Relaxed surfaces of MgRuO4 (P2/c)

Miller indices refer to the conventional cell with roughly a = 4.5 Å, b = 5.6 Å, c = 5.1 Å, beta = 91.9°. A slab's termination, or an adsorbate's site, needn't be the most stable one. Unless it was free, the lattice is the bulk crystal's, which may come from another functional.

A (010) slab (16 Mg, 64 O and 16 Ru atoms), relaxed in r2SCAN:
96
Lattice="10.0973 0 0 -4.5835 9.2607 0 0 0 24.173" pbc="T T F"
O 0.685 1.962 6.293
O 5.735 1.962 6.29
O -2.744 7.299 6.293
O 2.303 7.299 6.29
O 3.035 3.433 7.07
O 8.084 3.434 7.07
O -0.046 5.827 7.07
O 5.003 5.828 7.07
Ru 1.662 2.493 7.565
Ru 6.71 2.493 7.564
Ru 1.328 6.768 7.564
Ru 6.377 6.768 7.565
O 2.164 1.015 8.424
O 7.212 1.015 8.423
O 0.826 8.245 8.423
O 5.874 8.246 8.424
Mg -1.03 4.63 8.515
Mg 4.019 4.63 8.514
O 0.692 3.53 8.612
O 5.74 3.529 8.611
O -2.751 5.731 8.612
O 2.298 5.732 8.611
Mg 3.787 0 8.769
Mg 8.835 0 8.769
O -0.348 1.185 9.965
O 4.701 1.185 9.965
O 3.166 3.495 9.967
O 8.215 3.496 9.968
O -0.177 5.765 9.968
O 4.872 5.765 9.967
O -1.711 8.075 9.965
O 3.338 8.076 9.965
Mg 1.262 0 10.335
Mg 6.311 0 10.335
Mg 1.495 4.63 10.368
Mg 6.543 4.63 10.368
Ru -1.148 2.331 11.211
Ru 3.901 2.331 11.211
Ru -0.911 6.93 11.211
Ru 4.138 6.93 11.211
O 2.291 1.292 11.459
O 7.34 1.292 11.459
O 0.478 3.326 11.5
O 5.526 3.326 11.5
O -2.537 5.934 11.5
O 2.512 5.934 11.5
O 0.699 7.968 11.459
O 5.747 7.968 11.459
O -0.245 1.304 12.673
O 4.803 1.304 12.673
O 2.99 3.338 12.714
O 8.039 3.338 12.714
O -0.001 5.923 12.714
O 5.048 5.923 12.714
O -1.814 7.957 12.673
O 3.235 7.957 12.673
Ru 1.381 2.299 12.962
Ru 6.429 2.299 12.962
Ru -3.44 6.961 12.962
Ru 1.609 6.962 12.962
Mg 3.787 0 13.805
Mg 8.835 0 13.805
Mg -1.03 4.63 13.838
Mg 4.019 4.63 13.838
O 2.115 1.135 14.206
O 7.164 1.135 14.205
O 0.581 3.445 14.208
O 5.629 3.445 14.208
O -2.64 5.815 14.208
O 2.409 5.816 14.208
O 0.874 8.126 14.205
O 5.923 8.126 14.206
Mg 1.495 4.631 15.404
Mg 6.543 4.63 15.404
O -0.459 1.101 15.562
O 4.589 1.101 15.561
O -1.6 8.159 15.562
O 3.449 8.16 15.561
Mg 1.262 0 15.659
Mg 6.311 0 15.658
O 3.117 3.615 15.749
O 8.166 3.615 15.75
O -0.128 5.646 15.75
O 4.921 5.645 15.749
Ru 3.62 2.138 16.608
Ru 8.668 2.138 16.609
Ru -0.63 7.123 16.609
Ru 4.418 7.123 16.608
O 2.246 1.197 17.103
O 7.295 1.197 17.103
O 0.743 8.064 17.103
O 5.792 8.063 17.103
O -0.453 2.668 17.883
O 4.597 2.669 17.88
O -1.606 6.592 17.883
O 3.442 6.592 17.88

A (010) slab with CO added as an adsorbate (1 C, 16 Mg, 65 O and 16 Ru atoms, net moment 0.2 μB), relaxed in r2SCAN with the first 48 atoms held:
98
Lattice="10.0973 0 0 -4.5835 9.2607 0 0 0 24.173" pbc="T T F"
O 0.685 1.962 5.043
O 5.735 1.962 5.04
O -2.744 7.299 5.043
O 2.303 7.299 5.04
O 3.035 3.433 5.82
O 8.084 3.434 5.82
O -0.046 5.827 5.82
O 5.003 5.828 5.82
Ru 1.662 2.493 6.315
Ru 6.71 2.493 6.314
Ru 1.328 6.768 6.314
Ru 6.377 6.768 6.315
O 2.164 1.015 7.174
O 7.212 1.015 7.173
O 0.826 8.245 7.173
O 5.874 8.246 7.174
Mg -1.03 4.63 7.265
Mg 4.019 4.63 7.264
O 0.692 3.53 7.362
O 5.74 3.529 7.361
O -2.751 5.731 7.362
O 2.298 5.732 7.361
Mg 3.787 0 7.519
Mg 8.835 0 7.519
O -0.348 1.185 8.715
O 4.701 1.185 8.715
O 3.166 3.495 8.717
O 8.215 3.496 8.718
O -0.177 5.765 8.718
O 4.872 5.765 8.717
O -1.711 8.075 8.715
O 3.338 8.076 8.715
Mg 1.262 0 9.085
Mg 6.311 0 9.085
Mg 1.495 4.63 9.118
Mg 6.543 4.63 9.118
Ru -1.148 2.331 9.961
Ru 3.901 2.331 9.961
Ru -0.911 6.93 9.961
Ru 4.138 6.93 9.961
O 2.291 1.292 10.209
O 7.34 1.292 10.209
O 0.699 7.968 10.209
O 5.747 7.968 10.209
O 0.478 3.326 10.25
O 5.526 3.326 10.25
O -2.537 5.934 10.25
O 2.512 5.934 10.25
O 4.805 1.313 11.407
O 5.08 5.899 11.36
O -1.817 7.941 11.431
O 3.225 7.939 11.41
O -0.248 1.355 11.474
O 2.996 3.323 11.493
O 8.053 3.354 11.478
O -0.012 5.895 11.465
Ru 6.427 2.331 11.711
Ru 1.362 2.357 11.744
Ru -3.435 6.938 11.7
Ru 1.587 6.941 11.708
Mg 4.037 4.674 12.423
Mg 8.786 0.019 12.513
Mg -0.813 9.252 12.487
Mg -0.998 4.621 12.691
O 7.125 1.156 12.949
O 5.612 3.463 12.938
O 2.402 5.79 12.946
O 0.832 8.089 12.935
O 5.859 8.112 12.897
O -2.686 5.791 12.974
O 0.734 3.499 13.103
O 2.13 1.139 13.17
O 4.832 5.807 13.977
O 4.475 0.973 14.181
O 3.311 8.249 14.191
O 9.545 1.035 14.339
Mg 6.436 4.64 14.259
Mg 6.204 0.044 14.383
O 8.143 3.617 14.434
Mg 1.648 4.782 14.394
O -1.753 8.008 14.44
Mg -3.59 8.95 14.527
O -0.125 5.645 14.557
Ru 3.032 1.7 14.892
O 3.355 3.615 14.89
Ru 4.033 6.916 15.075
Ru 8.594 2.144 15.321
Ru -0.668 7.079 15.47
O 7.195 1.253 15.819
O 1.827 0.96 15.878
C 4.38 3.444 15.895
O 2.775 6.049 15.901
O 5.346 7.697 15.917
O 0.663 8.114 15.861
O 5.331 4.209 15.969
O 4.165 2.363 16.504
O -0.537 2.684 16.596
O -1.526 6.49 16.796

A (010) slab with CO added as an adsorbate (1 C, 16 Mg, 65 O and 16 Ru atoms, net moment 1.3 μB), relaxed in r2SCAN with the first 48 atoms held:
98
Lattice="10.0973 0 0 -4.5835 9.2607 0 0 0 24.173" pbc="T T F"
O 0.685 1.962 5.043
O 5.735 1.962 5.04
O -2.744 7.299 5.043
O 2.303 7.299 5.04
O 3.035 3.433 5.82
O 8.084 3.434 5.82
O -0.046 5.827 5.82
O 5.003 5.828 5.82
Ru 1.662 2.493 6.315
Ru 6.71 2.493 6.314
Ru 1.328 6.768 6.314
Ru 6.377 6.768 6.315
O 2.164 1.015 7.174
O 7.212 1.015 7.173
O 0.826 8.245 7.173
O 5.874 8.246 7.174
Mg -1.03 4.63 7.265
Mg 4.019 4.63 7.264
O 0.692 3.53 7.362
O 5.74 3.529 7.361
O -2.751 5.731 7.362
O 2.298 5.732 7.361
Mg 3.787 0 7.519
Mg 8.835 0 7.519
O -0.348 1.185 8.715
O 4.701 1.185 8.715
O 3.166 3.495 8.717
O 8.215 3.496 8.718
O -0.177 5.765 8.718
O 4.872 5.765 8.717
O -1.711 8.075 8.715
O 3.338 8.076 8.715
Mg 1.262 0 9.085
Mg 6.311 0 9.085
Mg 1.495 4.63 9.118
Mg 6.543 4.63 9.118
Ru -1.148 2.331 9.961
Ru 3.901 2.331 9.961
Ru -0.911 6.93 9.961
Ru 4.138 6.93 9.961
O 2.291 1.292 10.209
O 7.34 1.292 10.209
O 0.699 7.968 10.209
O 5.747 7.968 10.209
O 0.478 3.326 10.25
O 5.526 3.326 10.25
O -2.537 5.934 10.25
O 2.512 5.934 10.25
O 4.804 1.315 11.406
O 5.028 5.898 11.429
O -1.833 7.942 11.431
O 3.236 7.946 11.419
O -0.229 1.318 11.478
O 2.96 3.36 11.458
O 8.054 3.364 11.453
O 0.009 5.919 11.451
Ru 1.395 2.297 11.657
Ru 6.435 2.323 11.704
Ru 6.63 6.938 11.712
Ru 1.615 6.955 11.724
Mg -1.117 4.77 12.532
Mg -0.785 9.216 12.478
Mg 4.231 9.242 12.547
Mg 3.991 4.627 12.576
O 7.165 1.145 12.891
O 5.684 3.473 12.922
O 0.919 8.139 12.931
O -2.729 5.829 13.019
O 2.355 5.811 12.988
O 5.849 8.103 12.971
O 0.513 3.468 13.105
O 2.17 1.228 13.161
O 4.563 1.007 14.053
O 4.859 5.697 14.177
O 3.142 3.615 14.337
O -1.799 3.707 14.3
Mg 6.517 4.588 14.328
O -1.659 8.076 14.31
O 3.385 8.314 14.275
Mg 6.307 0.153 14.458
O -0.424 1.073 14.469
O -0.035 5.837 14.47
Mg -3.42 9.054 14.477
Ru -0.338 2.814 14.639
Mg 1.786 5.009 14.72
Ru 3.283 1.909 14.826
Ru 4.222 7.021 15.132
Ru -0.644 7.185 15.435
O 2.134 1.051 15.806
O 6.555 1.626 15.821
O 0.705 3.541 15.822
O 0.68 8.194 15.884
O 2.942 6.227 16.023
O 5.543 7.784 15.954
C 5.742 2.555 16.057
O 6.018 3.783 16.05
O 4.464 2.226 16.342
O -1.559 6.535 16.689

A (010) slab with OH added as an adsorbate (1 H, 16 Mg, 65 O and 16 Ru atoms, net moment 0.3 μB), relaxed in r2SCAN with the first 48 atoms held:
98
Lattice="10.0973 0 0 -4.5835 9.2607 0 0 0 24.173" pbc="T T F"
O 0.685 1.962 5.043
O 5.735 1.962 5.04
O -2.744 7.299 5.043
O 2.303 7.299 5.04
O 3.035 3.433 5.82
O 8.084 3.434 5.82
O -0.046 5.827 5.82
O 5.003 5.828 5.82
Ru 1.662 2.493 6.315
Ru 6.71 2.493 6.314
Ru 1.328 6.768 6.314
Ru 6.377 6.768 6.315
O 2.164 1.015 7.174
O 7.212 1.015 7.173
O 0.826 8.245 7.173
O 5.874 8.246 7.174
Mg -1.03 4.63 7.265
Mg 4.019 4.63 7.264
O 0.692 3.53 7.362
O 5.74 3.529 7.361
O -2.751 5.731 7.362
O 2.298 5.732 7.361
Mg 3.787 0 7.519
Mg 8.835 0 7.519
O -0.348 1.185 8.715
O 4.701 1.185 8.715
O 3.166 3.495 8.717
O 8.215 3.496 8.718
O -0.177 5.765 8.718
O 4.872 5.765 8.717
O -1.711 8.075 8.715
O 3.338 8.076 8.715
Mg 1.262 0 9.085
Mg 6.311 0 9.085
Mg 1.495 4.63 9.118
Mg 6.543 4.63 9.118
Ru -1.148 2.331 9.961
Ru 3.901 2.331 9.961
Ru -0.911 6.93 9.961
Ru 4.138 6.93 9.961
O 2.291 1.292 10.209
O 7.34 1.292 10.209
O 0.699 7.968 10.209
O 5.747 7.968 10.209
O 0.478 3.326 10.25
O 5.526 3.326 10.25
O -2.537 5.934 10.25
O 2.512 5.934 10.25
O -0.242 1.313 11.436
O 4.799 1.299 11.43
O 0.026 5.913 11.415
O -1.811 7.937 11.442
O 3.241 7.951 11.431
O 2.995 3.34 11.457
O 8.036 3.336 11.462
O 5.026 5.929 11.475
Ru 1.383 2.314 11.731
Ru 6.423 2.296 11.716
Ru 1.613 6.955 11.708
Ru 6.647 6.953 11.711
Mg -1.029 4.637 12.533
Mg 8.848 -0.001 12.573
Mg 3.991 4.624 12.621
Mg -0.796 9.232 12.585
O -2.725 5.759 12.903
O 2.362 5.803 12.95
O 5.956 8.137 12.94
O 0.927 8.151 12.912
O 2.125 1.133 12.953
O 7.181 1.134 12.961
O 5.625 3.441 12.976
O 0.629 3.475 12.966
O -0.343 5.788 14.075
Mg 6.539 4.605 14.203
O -0.413 1.091 14.335
O 4.598 1.105 14.283
Mg 1.388 4.753 14.32
Mg 6.343 0.004 14.412
O 3.07 3.615 14.404
O -1.5 8.134 14.414
O 3.484 8.135 14.358
Mg -3.228 9.219 14.422
O 8.184 3.598 14.546
O 4.914 5.629 14.578
Ru 3.649 2.195 15.281
Ru 8.709 2.118 15.382
Ru -0.471 6.99 15.385
Ru 4.478 7.139 15.435
O 2.312 1.257 15.846
O 5.9 8.059 15.834
O 0.723 8.193 15.808
O 7.335 1.174 15.86
O 1.011 5.642 16.043
O 4.674 2.807 16.479
O -1.573 6.47 16.537
O -0.431 2.62 16.674
H 1.631 6.03 16.671
O 3.613 6.711 16.826

A (010) slab (16 Mg, 64 O and 16 Ru atoms), relaxed in RPBE:
96
Lattice="10.2675 0 0 -4.6945 9.4083 0 0 0 24.4969" pbc="T T F"
O 0.761 2.05 6.122
O 5.894 2.05 6.122
O -2.889 7.358 6.122
O 2.246 7.359 6.122
O 3.087 3.53 7.058
O 8.22 3.53 7.058
O -0.08 5.878 7.058
O 5.053 5.878 7.058
Ru 1.697 2.535 7.464
Ru 6.83 2.535 7.464
Ru 1.309 6.873 7.464
Ru 6.443 6.873 7.464
O 2.244 1.052 8.325
O 7.378 1.052 8.325
O 0.762 8.357 8.325
O 5.895 8.357 8.325
O 0.712 3.527 8.585
O 5.846 3.527 8.586
Mg -1.064 4.704 8.568
Mg 4.07 4.704 8.568
O -2.84 5.881 8.585
O 2.294 5.881 8.586
Mg 3.85 0 8.838
Mg 8.984 0 8.838
O -0.362 1.177 10.098
O 4.772 1.177 10.098
O 3.236 3.563 10.104
O 8.37 3.563 10.104
O -0.23 5.845 10.104
O 4.904 5.845 10.104
O -1.766 8.231 10.098
O 3.368 8.231 10.098
Mg 1.283 0 10.536
Mg 6.417 0 10.537
Mg 1.503 4.704 10.481
Mg 6.637 4.704 10.481
Ru -1.172 2.359 11.352
Ru 3.962 2.359 11.352
Ru -0.956 7.049 11.352
Ru 4.178 7.049 11.352
O 2.337 1.325 11.617
O 7.471 1.325 11.617
O 0.48 3.353 11.647
O 5.614 3.353 11.647
O -2.608 6.055 11.647
O 2.526 6.055 11.647
O 0.669 8.083 11.617
O 5.803 8.083 11.617
O -0.26 1.351 12.85
O 4.873 1.351 12.85
O 3.016 3.379 12.88
O 8.15 3.379 12.88
O -0.01 6.029 12.88
O 5.123 6.029 12.88
O -1.867 8.057 12.85
O 3.267 8.057 12.85
Ru 1.391 2.345 13.145
Ru 6.525 2.345 13.145
Ru -3.519 7.063 13.145
Ru 1.615 7.063 13.145
Mg 3.85 0 14.016
Mg 8.984 0 14.016
Mg -1.064 4.704 13.96
Mg 4.07 4.704 13.96
O 2.117 1.141 14.392
O 7.251 1.141 14.393
O 0.581 3.527 14.399
O 5.715 3.527 14.399
O -2.709 5.882 14.399
O 2.425 5.882 14.399
O 0.889 8.267 14.393
O 6.023 8.267 14.392
Mg 1.503 4.704 15.659
Mg 6.637 4.704 15.659
Mg 1.283 0 15.929
Mg 6.417 0 15.929
O -0.493 1.177 15.911
O 4.641 1.177 15.911
O -1.635 8.231 15.911
O 3.499 8.231 15.911
O 3.109 3.652 16.172
O 8.243 3.652 16.171
O -0.103 5.756 16.171
O 5.031 5.756 16.172
Ru 3.657 2.169 17.033
Ru 8.79 2.169 17.033
Ru -0.651 7.239 17.033
Ru 4.483 7.239 17.033
O 2.267 1.174 17.439
O 7.401 1.174 17.439
O 0.739 8.234 17.439
O 5.873 8.234 17.439
O -0.541 2.654 18.375
O 4.592 2.654 18.375
O -1.587 6.754 18.375
O 3.548 6.754 18.375

A (010) slab (8 Mg, 32 O and 8 Ru atoms), relaxed in r2SCAN+rVV10:
48
Lattice="4.5916 0 0 -0.4453 10.0542 0 0 0 24.1435" pbc="T T F"
O 2.669 0.662 6.319
O 2.446 5.69 6.319
O 1.021 2.919 7.066
O 0.798 7.947 7.066
Ru 1.996 1.567 7.58
Ru 1.774 6.595 7.58
O 0.907 0.526 8.514
O 0.684 5.553 8.514
O 3.356 2.107 8.566
Mg -0.112 3.757 8.603
O 3.133 7.134 8.566
Mg -0.334 8.784 8.603
O 3.224 4.558 9.926
O 3.001 9.585 9.926
O 1.002 2.924 9.969
O 0.779 7.951 9.969
Mg 4.492 1.235 10.317
Mg 4.269 6.262 10.317
Ru 2.119 3.767 11.193
Ru 1.897 8.794 11.193
O 1.25 0.306 11.475
O 3.193 2.194 11.467
O 1.027 5.333 11.475
O 2.971 7.221 11.467
O 1.126 2.838 12.677
O 3.07 4.726 12.669
O 0.904 7.865 12.677
O 2.847 9.753 12.669
Ru 2.2 1.265 12.95
Ru 1.978 6.292 12.95
Mg 4.419 3.797 13.827
Mg 4.197 8.824 13.827
O 1.096 0.473 14.218
O 3.317 2.108 14.175
O 0.873 5.5 14.218
O 3.095 7.135 14.175
Mg 4.431 1.275 15.54
Mg 4.209 6.302 15.54
O 0.963 2.924 15.577
O 3.412 4.506 15.629
O 0.741 7.951 15.577
O 3.19 9.533 15.63
Ru 2.323 3.464 16.564
Ru 2.101 8.491 16.564
O 3.298 2.112 17.077
O 3.076 7.139 17.077
O 1.65 4.369 17.824
O 1.428 9.396 17.824

A (110) slab (12 Mg, 48 O and 12 Ru atoms), relaxed in r2SCAN+rVV10:
72
Lattice="7.1923 0 0 -0.2935 10.0598 0 0 0 25.8464" pbc="T T F"
O 5.517 1.59 7.01
O 5.37 6.62 7.009
O 6.414 4.513 8.214
O 6.267 9.543 8.214
Ru 5.686 1.089 8.594
Ru 5.539 6.119 8.594
O 4.009 0.344 8.915
O 0.28 1.938 8.892
O 3.863 5.374 8.915
O 0.133 6.967 8.892
Mg 2.019 1.007 9.202
Mg 1.872 6.037 9.202
O 5.212 2.619 9.628
O 1.562 4.184 9.599
O 5.065 7.648 9.628
O 1.415 9.214 9.599
Ru 6.998 3.622 9.856
Ru 6.852 8.652 9.856
Mg 3.535 3.707 10.104
Mg 3.388 8.737 10.104
O 6.31 0.187 10.483
O 6.163 5.217 10.483
O 2.698 1.985 10.719
O 2.551 7.015 10.719
O 0.015 2.946 11.513
O -0.132 7.976 11.513
O 3.621 4.679 11.787
O 3.475 9.709 11.787
Mg 6.451 1.2 12.308
Mg 6.304 6.23 12.308
Ru 2.857 1.255 12.402
Ru 2.71 6.285 12.402
O 1.204 0.516 12.517
O 4.671 2.169 12.528
O 1.058 5.546 12.517
O 4.525 7.198 12.528
O 2.374 2.861 13.318
O 5.841 4.514 13.329
O 2.227 7.891 13.318
O 5.694 9.543 13.329
Ru 4.188 3.774 13.444
Ru 4.041 8.804 13.444
Mg 0.594 3.83 13.538
Mg 0.447 8.86 13.538
O 3.424 0.351 14.059
O 3.277 5.381 14.059
O 7.031 2.084 14.333
O 6.884 7.114 14.333
O 4.348 3.045 15.128
O 4.201 8.075 15.128
O 0.736 4.843 15.364
O 0.589 9.873 15.363
Mg 3.511 1.322 15.742
Mg 3.364 6.352 15.742
Ru 0.047 1.408 15.991
Ru -0.1 6.438 15.991
O 5.484 0.846 16.247
O 1.833 2.411 16.219
O 5.337 5.875 16.247
O 1.687 7.441 16.219
Mg 5.026 4.023 16.645
Mg 4.879 9.053 16.645
O 3.036 4.686 16.931
O 2.889 9.716 16.931
O 6.766 3.092 16.955
O 6.619 8.122 16.955
Ru 1.36 3.941 17.253
Ru 1.213 8.971 17.253
O 0.631 0.517 17.632
O 0.485 5.546 17.632
O 1.529 3.44 18.837
O 1.382 8.47 18.837

A (11-1) slab (16 Mg, 64 O and 16 Ru atoms), relaxed in r2SCAN+rVV10:
96
Lattice="7.1923 0 0 -1.5599 12.0713 0 0 0 27.1092" pbc="T T F"
O 3.185 2.175 7.776
O 6.01 8.207 7.773
O 3.66 4.701 8.144
O -0.716 10.735 8.143
O 6.899 1.113 8.412
O 2.523 7.15 8.412
O 5.808 3.564 8.928
O 0.992 4.836 8.884
O 1.433 9.601 8.929
O 3.809 10.872 8.884
Mg 0.49 2.877 9.023
Ru 4.117 2.893 9.027
Ru -0.256 8.927 9.026
Mg 3.307 8.913 9.024
Ru 2.647 5.629 9.277
Ru 5.465 11.663 9.276
Mg 6.335 5.528 9.486
Mg 1.96 11.564 9.486
O 4.388 1.305 9.909
O 0.013 7.341 9.911
O 1.702 0.178 10.044
O 4.518 6.215 10.045
O 3.104 3.695 10.306
O 5.92 9.729 10.304
O 0.605 2.481 10.94
O 3.421 8.517 10.94
O 6.643 0.087 11.045
O 2.267 6.123 11.046
O -0.353 5 11.393
O 2.463 11.036 11.394
Ru 1.235 0.816 11.792
Mg 4.85 0.808 11.85
Ru 4.051 6.852 11.793
Mg 0.473 6.844 11.851
O 2.853 1.511 12.106
O 5.288 2.814 12.086
O 5.669 7.547 12.107
O 0.912 8.851 12.086
Ru -0.254 3.481 12.384
Mg 3.339 3.487 12.358
Mg -1.038 9.523 12.357
Ru 2.562 9.517 12.385
O 4.144 5.339 12.747
O -0.232 11.375 12.746
O 1.554 4.108 13.051
O 4.37 10.143 13.051
O 0.302 1.78 13.236
O 3.117 7.816 13.236
O 4.901 0.585 13.873
O 0.524 6.621 13.873
O 6.464 4.293 14.058
O 2.088 10.329 14.059
O 3.874 3.062 14.363
O -0.502 9.097 14.363
Ru 1.08 4.92 14.725
Ru 3.896 10.955 14.725
Mg 4.68 4.913 14.751
Mg 0.304 10.949 14.752
O 2.35 0.854 15.003
O 2.73 5.586 15.023
O 5.165 6.89 15.004
O 5.547 11.622 15.023
Ru 3.968 1.549 15.316
Mg 0.353 1.557 15.258
Ru -0.409 7.585 15.317
Mg 3.168 7.593 15.259
O 1.179 3.401 15.716
O 3.995 9.436 15.716
O 5.751 2.278 16.063
O 1.375 8.314 16.064
O 0.221 5.92 16.17
O 3.037 11.955 16.169
O 4.914 4.706 16.803
O 0.538 10.743 16.805
O 3.5 2.186 17.065
O -0.876 8.223 17.065
O 0.813 1.06 17.198
O 3.63 7.095 17.2
Mg 1.683 2.873 17.623
Mg 4.498 8.908 17.623
Ru 5.371 2.772 17.832
Ru 0.994 8.809 17.833
Mg 0.336 5.524 18.087
Ru 3.901 5.508 18.082
Ru -0.477 11.545 18.083
Mg 3.152 11.559 18.086
O -0.166 3.564 18.225
O 2.211 4.837 18.181
O 2.649 9.6 18.225
O 5.025 10.872 18.18
O 5.495 1.251 18.697
O 1.119 7.288 18.697
O 4.358 3.7 18.965
O -0.018 9.737 18.966
O 2.008 0.194 19.336
O 4.833 6.226 19.333

A (11-1) slab (16 Mg, 64 O and 16 Ru atoms), relaxed in r2SCAN+rVV10:
96
Lattice="7.1923 0 0 -1.5599 12.0713 0 0 0 27.1092" pbc="T T F"
O 3.109 2.205 7.806
O 5.922 8.243 7.807
O 3.653 4.711 8.143
O -0.724 10.747 8.143
O 6.877 1.117 8.402
O 2.501 7.152 8.401
O 5.787 3.557 8.921
O 0.98 4.837 8.887
O 1.411 9.592 8.92
O 3.796 10.873 8.887
Mg 0.483 2.874 9.015
Ru 4.095 2.894 9.032
Ru -0.282 8.93 9.032
Mg 3.3 8.909 9.014
Ru 2.635 5.636 9.272
Ru 5.451 11.672 9.272
Mg 6.316 5.518 9.498
Mg 1.94 11.554 9.498
O 4.373 1.308 9.9
O -0.003 7.343 9.899
O 1.686 0.189 10.034
O 4.502 6.224 10.033
O 3.112 3.712 10.316
O 5.929 9.748 10.316
O 0.605 2.496 10.935
O 3.421 8.532 10.934
O 6.634 0.102 11.038
O 2.258 6.137 11.037
O -0.369 5.011 11.396
O 2.447 11.047 11.397
Ru 1.223 0.821 11.792
Ru 4.04 6.857 11.791
Mg 4.838 0.811 11.856
Mg 0.462 6.847 11.856
O 2.846 1.514 12.105
O 5.284 2.815 12.079
O 5.662 7.549 12.104
O 0.909 8.85 12.079
Ru -0.255 3.486 12.382
Mg 3.34 3.485 12.37
Mg -1.036 9.52 12.37
Ru 2.561 9.521 12.382
O 4.144 5.339 12.739
O -0.232 11.374 12.74
O 1.553 4.114 13.048
O 4.369 10.149 13.048
O 0.296 1.778 13.232
O 3.113 7.813 13.231
O 4.906 0.588 13.878
O 0.53 6.623 13.877
O 6.465 4.287 14.062
O 2.089 10.323 14.061
O 3.874 3.062 14.37
O -0.502 9.098 14.369
Ru 1.081 4.915 14.727
Mg 4.679 4.916 14.739
Mg 0.302 10.952 14.739
Ru 3.897 10.951 14.727
O 2.356 0.852 15.005
O 2.734 5.586 15.03
O 5.173 6.887 15.005
O 5.55 11.622 15.031
Ru 3.979 1.544 15.318
Mg 0.364 1.554 15.254
Ru -0.397 7.58 15.317
Mg 3.18 7.59 15.253
O 1.195 3.389 15.713
O 4.011 9.425 15.712
O 5.76 2.263 16.072
O 1.385 8.299 16.071
O 0.221 5.905 16.174
O 3.037 11.94 16.175
O 4.907 4.689 16.793
O 0.53 10.724 16.793
O 3.516 2.176 17.076
O -0.86 8.212 17.075
O 0.829 1.057 17.21
O 3.645 7.093 17.209
Mg 1.702 2.883 17.611
Mg 4.519 8.919 17.611
Ru 5.384 2.764 17.838
Ru 1.008 8.8 17.837
Mg 0.343 5.527 18.094
Ru 3.923 5.507 18.077
Ru -0.452 11.542 18.077
Mg 3.159 11.563 18.095
O -0.154 3.563 18.223
O 2.231 4.844 18.189
O 2.662 9.599 18.222
O 5.048 10.88 18.19
O 5.517 1.249 18.708
O 1.141 7.284 18.707
O 4.366 3.69 18.967
O -0.01 9.725 18.966
O 2.096 0.158 19.303
O 4.909 6.196 19.303

A (101) slab (16 Mg, 64 O and 16 Ru atoms), relaxed in r2SCAN+rVV10:
96
Lattice="5.4946 0 0 -0.0949 13.9208 0 0 0 28.7214" pbc="T T F"
O 1.471 2.777 7.061
O 1.424 9.737 7.061
O 1.945 5.121 8.222
O 1.898 12.082 8.222
Ru 1.897 3.366 8.581
Ru 1.849 10.327 8.581
O 4.894 0.764 8.766
O 4.847 7.724 8.766
Mg 1.103 6.746 8.861
Mg 1.056 13.706 8.86
O 2.213 1.36 8.971
O 2.165 8.32 8.971
O 3.533 3.266 9.474
O 3.485 10.226 9.474
O 0.64 3.425 9.837
O 0.593 10.386 9.836
Ru 3.745 1.182 10.029
Ru 3.698 8.142 10.029
Mg 4.556 4.755 10.412
O 3.3 6.309 10.392
Mg 4.509 11.716 10.412
O 3.253 13.27 10.392
O 0.604 6.023 10.584
O 0.557 12.983 10.584
O 2.158 1.261 11.529
O 4.755 1.526 11.462
O 2.11 8.221 11.529
O 4.707 8.486 11.462
Mg 0.937 2.84 11.87
Ru 1.857 6.371 11.905
Mg 0.89 9.8 11.87
Ru 1.81 13.332 11.905
O 4.82 4.082 12.235
O 2.168 4.44 12.155
O 4.772 11.042 12.235
O 2.121 11.4 12.155
O 3.38 6.309 13.139
O 3.333 13.269 13.139
O 0.697 6.621 13.251
O 0.649 13.581 13.251
Mg 4.6 0.956 13.498
Ru 3.611 4.413 13.545
Mg 4.552 7.916 13.498
Ru 3.563 11.373 13.545
O 0.706 2.237 13.807
O 0.658 9.198 13.807
O 3.376 2.524 13.907
O 3.328 9.485 13.907
O 2.072 4.436 14.815
O 2.024 11.396 14.814
O 4.741 4.723 14.914
O 4.694 11.684 14.914
Ru 1.837 2.548 15.177
Mg 0.847 6.005 15.224
Ru 1.789 9.508 15.177
Mg 0.8 12.965 15.224
O 4.75 0.34 15.47
O 4.703 7.3 15.471
O 2.067 0.651 15.582
O 2.019 7.612 15.583
O 0.628 2.878 16.487
O 0.58 9.839 16.487
O 3.279 2.52 16.566
O 3.231 9.481 16.566
Ru 3.59 0.589 16.816
Ru 3.543 7.55 16.817
Mg 4.51 4.12 16.852
Mg 4.463 11.081 16.851
O 3.289 5.699 17.192
O 3.242 12.66 17.192
O 0.692 5.434 17.259
O 0.645 12.395 17.259
O 4.843 0.937 18.137
O 4.795 7.898 18.137
O 2.147 0.651 18.33
Mg 0.891 2.205 18.309
O 2.1 7.611 18.33
Mg 0.843 9.165 18.309
Ru 1.702 5.778 18.692
Ru 1.655 12.739 18.692
O 4.807 3.535 18.885
O 4.759 10.496 18.885
O 1.915 3.695 19.247
O 1.867 10.655 19.247
O 3.234 5.601 19.751
O 3.187 12.561 19.751
Mg 4.344 0.215 19.861
Mg 4.296 7.175 19.861
O 0.553 6.197 19.956
O 0.505 13.157 19.956
Ru 3.551 3.594 20.14
Ru 3.503 10.554 20.14
O 3.502 1.839 20.5
O 3.454 8.799 20.5
O 3.976 4.184 21.66
O 3.928 11.144 21.66
